Relaxed structures from a DFT study of a Si vacancy near the interface of SiO2 on Si(001) (model 3)

They can include metastable forms and reference structures, such as a clean host or a free molecule. Learned potentials proposed many of the starting structures, and made any amorphous part.

A periodic cell (H6O69Si132, charge -3, net moment 1 μB), relaxed in r2SCAN:
207
Lattice="10.8886 0 0 0 10.8886 0 0.5359 0.1607 30.0152" pbc="T T T"
O 2.577 8.377 0.156
O 8.348 2.672 0.278
Si 3.843 9.341 0.639
Si 4.31 4.234 0.711
Si 9.549 8.809 0.724
Si 1.326 1.25 0.788
Si 7.312 1.493 0.805
Si 7.564 7.335 0.779
Si 1.175 7.639 0.775
Si 9.443 3.771 0.881
Si 2.64 5.599 1.893
Si 5.593 8.182 1.873
Si 8.488 10.688 2.04
Si 5.67 2.769 2.066
Si 8.39 5.517 2.054
Si 2.798 10.85 2.091
Si 0.07 2.61 2.201
Si 9.864 6.954 3.246
Si 1.387 9.241 3.173
Si 4.227 1.371 3.331
Si 4.239 6.76 3.263
Si 1.488 4.109 3.359
Si 7.016 4.127 3.402
Si 6.898 9.522 3.351
Si 9.674 1.2 3.512
Si 8.304 8.084 4.647
Si 2.88 8.15 4.639
Si 2.855 2.714 4.702
Si 5.573 5.432 4.711
Si 0.115 5.48 4.701
Si 0.208 10.683 4.7
Si 5.578 10.9 4.721
Si 8.327 2.685 4.757
Si 1.498 1.279 6.034
Si 1.544 6.778 6.05
Si 4.216 9.494 6.049
Si 6.939 1.352 6.102
Si 4.219 4.066 6.075
Si 9.709 4.059 6.078
Si 6.942 6.795 6.074
Si 9.636 9.448 6.064
Si 0.154 2.658 7.423
Si 5.58 2.715 7.444
Si 2.869 5.426 7.448
Si 8.31 5.404 7.417
Si 0.143 8.112 7.411
Si 5.576 8.153 7.437
Si 2.863 10.853 7.421
Si 8.312 10.853 7.435
Si 4.213 1.343 8.776
Si 9.665 1.327 8.816
Si 1.514 4.028 8.787
Si 6.957 4.063 8.806
Si 4.226 6.793 8.822
Si 9.684 6.752 8.782
Si 1.484 9.491 8.781
Si 6.932 9.514 8.807
Si 11.037 5.382 10.137
Si 8.307 8.118 10.111
Si 5.559 10.901 10.143
Si 2.883 2.694 10.158
Si 8.3 2.697 10.179
Si 5.607 5.427 10.163
Si 2.84 8.155 10.165
Si 11.028 10.841 10.16
Si 1.524 1.321 11.502
Si 6.883 1.371 11.542
Si 4.255 4.06 11.524
Si 9.683 4.056 11.534
Si 1.506 6.736 11.508
Si 6.972 6.787 11.526
Si 9.637 9.463 11.487
Si 4.19 9.564 11.508
Si 11.065 2.679 12.832
Si 10.965 8.057 12.811
Si 5.58 8.198 12.787
Si 8.226 10.812 12.786
Si 2.919 5.421 12.866
Si 8.329 5.423 12.899
Si 2.854 10.895 12.927
Si 5.565 2.751 12.965
Si 9.61 1.281 14.048
Si 1.431 9.408 14.111
Si 1.575 4.023 14.199
Si 4.28 6.875 14.184
Si 6.883 9.503 14.232
Si 6.975 4.133 14.327
Si 9.664 6.764 14.313
Si 4.197 1.394 14.358
Si 10.875 10.714 15.353
Si 8.384 2.646 15.491
Si 2.814 8.153 15.493
Si 11.111 5.365 15.551
Si 5.764 5.739 15.618
Si 8.25 8.162 15.613
Si 5.584 10.889 15.644
Si 3.048 2.955 15.725
O 1.048 0.825 16.122
Si 10.106 3.629 16.742
Si 4.216 4.614 16.831
Si 7.27 1.134 16.893
Si 1.789 6.538 16.86
Si 4.006 9.613 16.857
Si 9.387 9.728 16.864
Si 0.815 1.994 17.211
O 2.334 2.583 17.224
Si 6.899 7.108 17.238
O 3.014 5.589 17.417
O 8.343 10.884 17.426
H 3.107 10.537 17.607
O 5.008 3.993 18.126
H 9.703 4.008 18.112
O 6.758 1.979 18.211
O 1.062 7.172 18.188
O 9.981 8.976 18.214
Si 5.369 8.518 18.359
O 11.209 1.251 18.572
Si 6.302 3.386 18.861
O 7.545 4.437 18.932
Si 10.605 7.655 18.922
O 9.543 6.419 18.964
Si 7.961 6.013 19.123
O 5.985 9.79 19.244
O 4.742 7.512 19.525
Si 10.902 1.225 20.143
O 5.823 3.102 20.37
O 11.027 8.103 20.428
O 9.307 1.156 20.494
O 7.699 6.313 20.728
Si 5.637 10.381 20.712
O 0.673 10.749 20.742
O 4.649 0.77 20.751
O 0.638 2.566 20.768
O 3.236 2.931 21.034
Si 4.539 7.657 21.125
Si 4.708 2.32 21.225
O 1.577 4.936 21.442
Si 10.906 9.406 21.374
O 7.015 10.878 21.38
O 3.018 7.241 21.492
O 4.893 9.191 21.539
Si 8.577 0.234 21.621
Si 1.775 3.319 21.621
O 9.325 9.685 21.629
O 5.494 6.679 21.979
Si 6.99 6.109 22.176
Si 2.318 6.058 22.344
O 6.945 4.551 22.643
O 5.207 2.494 22.759
O 0.751 9.14 22.78
O 8.753 0.951 23.05
O 1.554 2.816 23.138
O 3.459 5.238 23.147
O 1.323 6.685 23.443
O 7.685 6.953 23.377
Si 6.179 3.484 23.605
H 1.963 3.267 23.885
Si 0.633 8.05 23.966
O 9.989 7.718 24.26
O 7.212 2.563 24.431
Si 8.115 1.221 24.508
O 5.295 4.311 24.679
Si 3.903 5.124 24.693
Si 8.547 7.211 24.731
O 7.211 10.817 24.925
O 4.082 6.595 25.316
O 1.326 8.618 25.285
O 2.699 4.281 25.38
O 9.353 1.487 25.505
O 8.676 5.817 25.551
O 7.936 8.384 25.677
O 5.429 8.857 25.697
H 2.839 10.58 25.753
Si 6.868 9.585 25.94
O 0.715 2.808 26.268
Si 4.543 7.693 26.423
Si 2.138 9.467 26.407
Si 10.122 2.269 26.701
Si 1.998 3.685 26.726
O 9.259 3.609 27.018
Si 8.925 5.201 27.045
O 3.234 8.425 27.025
O 3.082 2.701 27.4
O 5.244 4.218 27.45
O 6.867 10.23 27.42
O 5.397 6.89 27.538
O 1.117 10.06 27.494
O 1.638 4.931 27.676
O 10.147 6.037 27.709
O 5.338 1.509 27.798
O 10.292 1.175 27.879
O 7.554 5.385 27.86
Si 4.537 2.887 28.085
Si 5.979 5.499 28.158
Si 6.102 0.26 28.534
Si 11.027 10.774 28.586
Si 0.532 5.63 28.665
O 10 9.671 29.166
O 5.029 10.213 29.294
O 1.195 6.874 29.423
H 7.785 7.249 29.363
O 7.207 0.918 29.494
O 10.876 4.452 29.617
O 4.39 3.211 29.652
O 5.697 5.444 29.746
O 0.984 0.4 29.843
H 2.456 2.351 29.854

A periodic cell (H6O69Si132, charge -3, net moment 1 μB), relaxed in r2SCAN:
207
Lattice="10.8886 0 0 0 10.8886 0 0.5359 0.1607 30.0152" pbc="T T T"
O 2.857 8.189 0.117
O 8.348 2.705 0.276
Si 4.407 4.122 0.704
Si 3.949 9.32 0.652
Si 1.309 1.221 0.762
Si 7.28 1.559 0.807
Si 1.638 7.292 0.837
Si 7.423 7.328 0.785
Si 9.136 8.993 0.757
Si 9.445 3.788 0.893
Si 2.811 5.421 1.898
Si 8.377 5.544 2.036
Si 5.575 8.186 1.968
Si 2.786 10.812 2.043
Si 5.691 2.747 2.097
Si 8.333 10.787 2.088
Si 0.067 2.593 2.189
Si 1.318 9.184 3.051
Si 9.862 6.997 3.183
Si 4.204 1.34 3.31
Si 4.242 6.73 3.303
Si 1.485 4.081 3.352
Si 7.026 4.143 3.404
Si 6.859 9.536 3.423
Si 9.667 1.205 3.52
Si 2.82 8.132 4.584
Si 8.318 8.103 4.642
Si 2.848 2.697 4.693
Si 5.588 5.429 4.735
Si 0.105 5.498 4.655
Si 0.213 10.673 4.667
Si 8.324 2.695 4.755
Si 5.527 10.907 4.754
Si 1.475 1.279 6.021
Si 1.518 6.78 6.032
Si 4.158 9.476 6.028
Si 6.925 1.362 6.099
Si 4.212 4.058 6.069
Si 9.71 4.075 6.06
Si 6.954 6.807 6.071
Si 9.645 9.463 6.057
Si 0.15 2.671 7.41
Si 5.572 2.719 7.447
Si 2.857 5.429 7.427
Si 8.313 5.414 7.412
Si 0.133 8.116 7.405
Si 5.557 8.16 7.414
Si 2.836 10.851 7.411
Si 8.306 10.86 7.421
Si 4.197 1.34 8.763
Si 9.656 1.339 8.802
Si 1.504 4.04 8.779
Si 6.953 4.073 8.799
Si 4.216 6.796 8.805
Si 9.677 6.761 8.782
Si 1.47 9.494 8.78
Si 6.917 9.523 8.789
Si 2.874 2.701 10.146
Si 11.033 5.393 10.134
Si 8.292 8.129 10.1
Si 5.549 10.908 10.133
Si 8.294 2.705 10.17
Si 5.598 5.436 10.153
Si 2.835 8.161 10.155
Si 11.015 10.85 10.152
Si 1.515 1.329 11.493
Si 6.875 1.379 11.531
Si 4.247 4.065 11.513
Si 9.677 4.065 11.526
Si 1.501 6.747 11.503
Si 6.962 6.796 11.517
Si 9.624 9.473 11.478
Si 4.183 9.57 11.5
Si 11.059 2.687 12.825
Si 10.959 8.07 12.803
Si 5.573 8.207 12.783
Si 8.217 10.82 12.78
Si 2.915 5.429 12.858
Si 8.322 5.433 12.889
Si 2.848 10.903 12.917
Si 5.559 2.759 12.957
Si 9.603 1.289 14.04
Si 1.427 9.419 14.107
Si 1.57 4.032 14.19
Si 4.275 6.882 14.18
Si 6.875 9.512 14.229
Si 6.968 4.143 14.319
Si 9.659 6.775 14.304
Si 4.191 1.401 14.352
Si 10.869 10.724 15.348
Si 8.376 2.655 15.482
Si 11.108 5.378 15.54
Si 2.812 8.163 15.49
Si 5.761 5.748 15.615
Si 8.246 8.171 15.606
Si 5.577 10.897 15.642
Si 3.044 2.966 15.717
O 1.039 0.835 16.121
Si 10.098 3.644 16.728
Si 4.213 4.623 16.828
Si 7.265 1.144 16.888
Si 1.786 6.547 16.853
Si 4.005 9.618 16.861
Si 9.382 9.738 16.857
Si 0.807 2.012 17.202
O 2.327 2.596 17.216
Si 6.901 7.117 17.235
O 3.009 5.597 17.413
O 8.338 10.894 17.421
H 3.103 10.54 17.612
O 5.004 4.002 18.125
H 9.696 4.024 18.098
O 6.755 1.989 18.208
O 1.06 7.183 18.181
O 9.977 8.986 18.208
Si 5.378 8.528 18.362
O 11.197 1.282 18.568
Si 6.3 3.397 18.857
O 7.544 4.447 18.927
Si 10.605 7.669 18.917
O 9.545 6.431 18.965
Si 7.963 6.021 19.121
O 5.996 9.803 19.245
O 4.769 7.52 19.536
Si 10.906 1.25 20.14
O 5.826 3.116 20.37
O 11.032 8.122 20.421
O 9.315 1.18 20.508
O 7.708 6.312 20.731
Si 5.653 10.395 20.713
O 0.682 10.77 20.725
O 4.66 0.781 20.751
O 0.646 2.586 20.771
O 3.242 2.941 21.037
Si 4.564 7.67 21.135
Si 4.715 2.331 21.225
O 1.592 4.955 21.441
Si 10.921 9.428 21.363
O 7.029 10.894 21.386
O 3.04 7.258 21.495
O 4.913 9.206 21.545
Si 8.59 0.252 21.633
Si 1.784 3.338 21.622
O 9.343 9.707 21.637
O 5.518 6.7 22.001
Si 7.01 6.111 22.183
Si 2.331 6.078 22.344
O 6.952 4.552 22.647
O 5.212 2.502 22.761
O 0.785 9.167 22.761
O 8.764 0.965 23.067
O 1.561 2.841 23.142
O 3.469 5.26 23.151
O 1.332 6.709 23.438
O 7.727 6.934 23.386
Si 6.182 3.489 23.61
H 1.963 3.299 23.888
Si 0.661 8.086 23.953
O 10.011 7.782 24.252
O 7.208 2.566 24.444
Si 8.125 1.233 24.524
O 5.3 4.322 24.681
Si 3.917 5.152 24.695
Si 8.592 7.224 24.731
O 7.233 10.818 24.94
O 4.115 6.622 25.314
O 1.366 8.653 25.267
O 2.705 4.331 25.394
O 9.358 1.522 25.525
O 8.783 5.844 25.566
O 7.946 8.375 25.678
O 5.443 8.877 25.773
H 2.811 10.621 25.9
Si 6.9 9.587 25.961
O 0.74 2.836 26.278
Si 4.55 7.693 26.46
Si 2.119 9.456 26.461
Si 10.149 2.294 26.715
Si 2.026 3.708 26.738
O 9.308 3.643 27.055
Si 8.989 5.239 27.07
O 3.223 8.404 27.053
O 3.118 2.71 27.373
O 5.316 4.175 27.449
O 6.957 10.237 27.438
O 1.038 9.957 27.545
O 5.381 6.854 27.569
O 1.683 4.94 27.72
O 5.344 1.458 27.752
O 7.594 5.434 27.841
O 10.201 6.072 27.77
O 10.333 1.19 27.883
Si 4.577 2.851 28.061
Si 6.018 5.473 28.159
Si 6.157 0.264 28.526
Si 10.979 10.754 28.609
Si 0.584 5.636 28.718
O 9.861 9.733 29.178
O 5.134 10.187 29.311
H 7.632 7.289 29.367
O 7.223 0.996 29.47
O 1.265 6.855 29.527
O 4.428 3.136 29.636
O 10.912 4.451 29.645
O 5.764 5.364 29.749
H 2.403 2.302 29.781
O 0.946 0.328 29.878

A periodic cell (H6O69Si132, charge -2), relaxed in r2SCAN:
207
Lattice="10.8886 0 0 0 10.8886 0 0.5359 0.1607 30.0152" pbc="T T T"
O 8.353 2.733 0.224
Si 3.873 9.195 0.549
Si 1.296 1.27 0.697
Si 4.42 4.141 0.674
Si 1.978 7.391 0.677
Si 7.268 1.595 0.776
Si 7.364 7.384 0.752
Si 9.114 8.998 0.779
Si 9.431 3.828 0.874
O 1.225 8.297 1.835
Si 2.894 0.018 1.885
Si 2.847 5.461 1.858
Si 8.305 5.565 1.992
Si 5.516 8.185 1.959
Si 8.277 10.8 2.041
Si 5.699 2.784 2.068
Si 0.045 2.605 2.158
Si 1.605 9.347 3.111
Si 9.728 6.988 3.221
Si 4.234 1.375 3.288
Si 1.453 4.122 3.296
Si 4.257 6.71 3.317
Si 7.025 4.15 3.399
Si 6.811 9.553 3.392
Si 9.632 1.197 3.46
Si 2.818 2.715 4.634
Si 10.951 5.505 4.63
Si 2.874 8.09 4.647
Si 0.148 10.625 4.592
Si 5.515 0.028 4.746
Si 8.319 2.686 4.732
Si 5.581 5.399 4.74
Si 8.226 8.105 4.651
Si 1.469 1.237 5.94
Si 4.183 4.038 6.05
Si 9.705 4.056 6.035
Si 1.477 6.77 6.022
Si 9.606 9.435 6.031
Si 4.169 9.493 6.05
Si 6.913 1.366 6.082
Si 6.912 6.794 6.079
Si 11.011 2.619 7.356
Si 5.547 2.708 7.43
Si 2.824 5.409 7.4
Si 8.297 5.395 7.385
Si 5.531 8.138 7.424
Si 10.992 8.111 7.391
Si 2.806 10.845 7.392
Si 8.285 10.851 7.394
Si 4.175 1.326 8.749
Si 1.483 3.997 8.735
Si 9.636 1.315 8.786
Si 6.932 4.065 8.779
Si 9.652 6.742 8.76
Si 4.175 6.776 8.796
Si 1.443 9.489 8.768
Si 6.905 9.508 8.769
Si 2.851 2.686 10.135
Si 5.574 5.422 10.142
Si 11.011 5.362 10.102
Si 2.807 8.146 10.146
Si 8.273 8.109 10.089
Si 5.531 10.884 10.116
Si 8.272 2.69 10.152
Si 10.991 10.838 10.153
Si 1.496 1.316 11.489
Si 6.858 1.358 11.512
Si 4.22 4.055 11.505
Si 9.651 4.054 11.51
Si 1.473 6.725 11.477
Si 6.939 6.783 11.504
Si 9.604 9.458 11.465
Si 4.164 9.55 11.488
Si 11.037 2.679 12.832
Si 10.933 8.042 12.805
Si 5.554 8.194 12.795
Si 8.194 10.807 12.781
Si 2.887 5.422 12.859
Si 8.3 5.423 12.89
Si 2.828 10.885 12.918
Si 5.541 2.741 12.958
Si 9.577 1.28 14.045
Si 1.407 9.398 14.108
Si 1.541 4.033 14.203
Si 4.252 6.865 14.192
Si 6.861 9.501 14.243
Si 6.946 4.135 14.324
Si 9.633 6.76 14.321
Si 4.176 1.379 14.361
Si 10.856 10.716 15.365
Si 8.352 2.645 15.506
Si 2.794 8.15 15.516
Si 11.083 5.372 15.573
Si 5.745 5.738 15.64
Si 8.234 8.162 15.63
Si 3.03 2.958 15.729
Si 5.561 10.884 15.67
O 1.031 0.829 16.119
Si 10.083 3.624 16.749
Si 7.248 1.133 16.919
Si 4.196 4.611 16.852
Si 1.771 6.538 16.886
Si 3.987 9.607 16.892
Si 9.37 9.734 16.883
Si 0.798 1.995 17.216
O 2.315 2.586 17.224
Si 6.891 7.113 17.255
O 2.993 5.584 17.439
O 8.326 10.887 17.445
H 3.081 10.529 17.635
O 4.992 3.985 18.139
H 9.684 3.997 18.122
O 6.745 1.982 18.235
O 1.053 7.181 18.21
O 9.971 8.98 18.224
Si 5.378 8.53 18.393
O 11.192 1.255 18.573
Si 6.291 3.394 18.881
O 7.534 4.446 18.928
Si 10.597 7.668 18.947
O 9.539 6.428 18.978
Si 7.958 6.016 19.145
O 5.997 9.811 19.26
O 4.796 7.513 19.567
Si 10.913 1.246 20.151
O 5.823 3.129 20.397
O 11.017 8.129 20.448
O 9.325 1.18 20.521
Si 5.668 10.402 20.735
O 0.697 10.773 20.738
O 4.676 0.787 20.771
O 0.656 2.593 20.752
O 7.709 6.297 20.753
O 3.244 2.935 21.068
Si 4.583 7.675 21.167
Si 4.719 2.333 21.255
O 1.6 4.965 21.421
Si 10.938 9.438 21.393
O 7.048 10.893 21.403
O 3.054 7.267 21.504
Si 1.779 3.348 21.622
O 4.93 9.213 21.566
Si 8.605 0.27 21.665
O 9.369 9.731 21.699
O 5.538 6.714 22.043
Si 7.024 6.105 22.215
Si 2.337 6.079 22.334
O 6.952 4.548 22.677
O 5.219 2.498 22.79
O 0.834 9.173 22.773
O 8.769 1.018 23.082
O 1.52 2.872 23.143
O 3.475 5.253 23.136
O 1.339 6.7 23.434
O 7.766 6.914 23.411
Si 6.178 3.491 23.643
H 1.916 3.335 23.889
Si 0.697 8.087 23.959
O 10.041 7.816 24.256
Si 8.146 1.264 24.55
O 7.198 2.576 24.493
O 5.285 4.331 24.702
Si 3.917 5.182 24.682
Si 8.638 7.227 24.745
O 7.286 10.823 24.953
O 4.136 6.663 25.273
O 1.418 8.627 25.278
O 2.689 4.411 25.406
O 9.379 1.581 25.546
O 8.871 5.861 25.594
O 7.975 8.367 25.692
O 5.477 8.892 25.79
H 2.849 10.607 25.918
Si 6.943 9.59 25.966
O 0.777 2.872 26.317
Si 4.585 7.694 26.447
Si 2.155 9.439 26.472
Si 10.187 2.321 26.744
Si 2.059 3.758 26.755
O 9.38 3.683 27.126
Si 9.073 5.282 27.106
O 3.263 8.393 27.085
O 3.175 2.759 27.338
O 7.012 10.241 27.442
O 5.452 4.116 27.46
O 5.401 6.811 27.537
O 1.07 9.934 27.557
O 5.306 1.4 27.766
O 1.752 4.971 27.781
O 10.286 6.136 27.801
O 10.372 1.187 27.888
O 7.671 5.486 27.868
Si 4.622 2.839 28.052
Si 6.087 5.459 28.143
Si 6.143 0.209 28.518
Si 10.995 10.734 28.607
Si 0.675 5.729 28.755
O 9.884 9.715 29.186
O 5.131 10.048 29.222
H 7.554 7.349 29.34
O 7.151 0.985 29.496
O 1.419 6.972 29.524
O 4.428 3.148 29.623
H 2.331 2.356 29.685
O 10.974 4.598 29.734
O 5.793 5.371 29.731
O 0.968 0.302 29.883

A periodic cell (H6O69Si132, charge -2), relaxed in r2SCAN:
207
Lattice="10.8886 0 0 0 10.8886 0 0.5359 0.1607 30.0152" pbc="T T T"
O 8.364 2.581 0.331
Si 3.852 9.191 0.355
Si 8.992 9.012 0.554
Si 1.298 1.206 0.716
Si 7.288 7.332 0.735
Si 7.218 1.502 0.809
Si 4.332 4.124 0.751
Si 9.427 3.696 0.893
Si 10.742 7.653 1.269
Si 2.693 5.422 1.794
Si 2.994 10.88 1.835
Si 8.217 5.433 1.931
Si 5.465 8.234 1.895
O 1.104 8.506 1.878
Si 8.285 10.704 2.048
Si 5.666 2.719 2.074
Si 0.114 2.577 2.193
Si 1.685 9.433 3.133
Si 4.214 6.648 3.179
Si 9.732 6.644 3.214
Si 4.247 1.321 3.315
Si 1.617 3.997 3.325
Si 9.667 1.147 3.432
Si 6.984 4.065 3.404
Si 6.864 9.419 3.383
Si 0.203 5.339 4.642
Si 2.923 8.043 4.59
Si 8.365 8.06 4.607
Si 0.217 10.657 4.631
Si 2.9 2.631 4.719
Si 8.344 2.63 4.709
Si 5.574 5.415 4.681
Si 5.578 10.838 4.714
Si 1.536 1.206 6.01
Si 9.734 3.989 6.034
Si 1.538 6.737 6.002
Si 6.999 6.729 6.022
Si 4.224 9.427 6.021
Si 9.701 9.394 6.028
Si 6.951 1.305 6.066
Si 4.249 4.027 6.057
Si 0.188 2.598 7.384
Si 5.608 2.674 7.421
Si 8.348 5.348 7.382
Si 2.883 5.388 7.404
Si 0.178 8.065 7.397
Si 5.621 8.099 7.382
Si 2.879 10.775 7.406
Si 8.342 10.804 7.381
Si 4.233 1.294 8.74
Si 1.538 3.986 8.748
Si 9.691 1.278 8.774
Si 6.989 4.018 8.779
Si 4.254 6.75 8.774
Si 9.707 6.704 8.751
Si 1.517 9.432 8.776
Si 6.959 9.472 8.759
Si 2.908 2.654 10.13
Si 11.066 5.342 10.113
Si 5.63 5.387 10.133
Si 2.887 8.111 10.15
Si 8.327 8.078 10.082
Si 11.056 10.804 10.138
Si 5.588 10.858 10.114
Si 8.334 2.654 10.154
Si 1.547 1.291 11.487
Si 6.914 1.33 11.513
Si 4.277 4.025 11.501
Si 9.709 4.022 11.515
Si 1.536 6.7 11.485
Si 6.989 6.754 11.502
Si 9.658 9.429 11.459
Si 4.227 9.526 11.497
Si 11.093 2.652 12.838
Si 10.996 8.029 12.804
Si 5.611 8.165 12.799
Si 8.253 10.779 12.786
Si 2.945 5.391 12.866
Si 8.353 5.396 12.893
Si 2.885 10.868 12.923
Si 5.599 2.72 12.955
Si 9.628 1.262 14.051
Si 1.457 9.388 14.112
Si 1.592 4.009 14.207
Si 4.304 6.842 14.194
Si 6.915 9.475 14.241
Si 6.993 4.116 14.327
Si 9.686 6.745 14.31
Si 4.233 1.367 14.355
Si 10.907 10.705 15.377
Si 8.403 2.631 15.513
Si 2.837 8.131 15.518
Si 11.133 5.354 15.573
Si 8.278 8.142 15.639
Si 3.083 2.941 15.73
Si 5.791 5.723 15.653
Si 5.614 10.868 15.661
O 1.076 0.818 16.137
Si 10.133 3.613 16.759
Si 7.292 1.121 16.925
Si 4.241 4.594 16.861
Si 1.807 6.525 16.899
Si 4.027 9.605 16.874
Si 9.417 9.714 16.887
Si 0.854 1.988 17.231
O 2.373 2.573 17.225
Si 6.92 7.107 17.276
O 3.032 5.567 17.433
O 8.372 10.872 17.436
H 3.116 10.542 17.591
O 5.03 3.968 18.148
H 9.724 3.996 18.125
O 6.781 1.969 18.234
O 1.082 7.157 18.223
O 10.013 8.963 18.224
Si 5.386 8.534 18.397
O 0.371 1.267 18.595
Si 6.327 3.376 18.895
O 7.569 4.431 18.932
O 9.562 6.417 18.991
Si 10.627 7.652 18.965
Si 7.983 6.002 19.164
O 6 9.815 19.259
O 4.748 7.534 19.549
Si 10.946 1.251 20.17
O 5.857 3.106 20.405
O 9.345 1.184 20.48
O 11.03 8.128 20.46
Si 5.669 10.408 20.738
O 4.671 0.79 20.777
O 0.683 2.588 20.799
O 7.713 6.29 20.759
O 0.711 10.768 20.752
O 3.268 2.961 21.065
Si 4.553 7.682 21.158
Si 4.733 2.336 21.268
Si 10.931 9.441 21.405
O 7.053 10.917 21.378
O 1.612 4.964 21.486
O 3.032 7.274 21.525
Si 8.611 0.296 21.636
O 4.932 9.212 21.56
Si 1.811 3.349 21.664
O 9.358 9.746 21.673
O 5.507 6.693 21.989
Si 6.995 6.117 22.214
Si 2.337 6.095 22.395
O 6.925 4.57 22.698
O 5.221 2.504 22.802
O 0.791 9.179 22.799
O 8.789 1.081 23.027
O 1.596 2.845 23.182
O 3.47 5.294 23.22
O 7.694 6.974 23.396
O 1.325 6.725 23.472
Si 6.162 3.508 23.67
H 1.924 3.34 23.938
Si 0.64 8.093 23.988
O 9.987 7.777 24.241
Si 8.162 1.289 24.506
O 7.213 2.602 24.486
O 5.259 4.317 24.739
Si 8.563 7.252 24.744
Si 3.923 5.227 24.772
O 7.293 10.833 24.831
O 4.212 6.712 25.32
O 1.308 8.662 25.316
O 9.402 1.578 25.502
O 2.67 4.538 25.528
O 8.722 5.872 25.578
O 7.943 8.419 25.682
O 5.458 8.976 25.817
H 2.755 10.666 25.838
Si 6.93 9.669 25.921
O 0.652 3.1 26.337
Si 4.564 7.787 26.495
Si 2.095 9.511 26.455
Si 10.115 2.397 26.72
Si 1.949 3.929 26.857
O 3.212 8.481 27.048
O 9.15 3.654 27.066
Si 8.866 5.253 27.084
O 7.031 10.436 27.331
O 2.986 2.849 27.461
O 5.15 4.293 27.487
O 1.044 10.028 27.562
O 5.278 1.57 27.689
O 5.324 6.955 27.656
O 7.467 5.455 27.828
O 10.049 6.077 27.838
O 10.377 1.292 27.871
O 1.613 5.167 27.867
Si 4.481 2.927 28.085
Si 5.912 5.54 28.216
Si 6.138 0.372 28.422
Si 10.944 10.823 28.583
Si 11.276 5.672 28.848
O 9.745 9.825 29.033
O 5.178 10.218 29.142
H 7.531 7.215 29.329
O 7.17 1.085 29.419
O 10.811 4.323 29.587
H 2.302 2.259 29.668
O 4.396 3.117 29.677
O 5.724 5.361 29.807
O 0.836 0.299 29.943
O 0.705 6.86 29.916
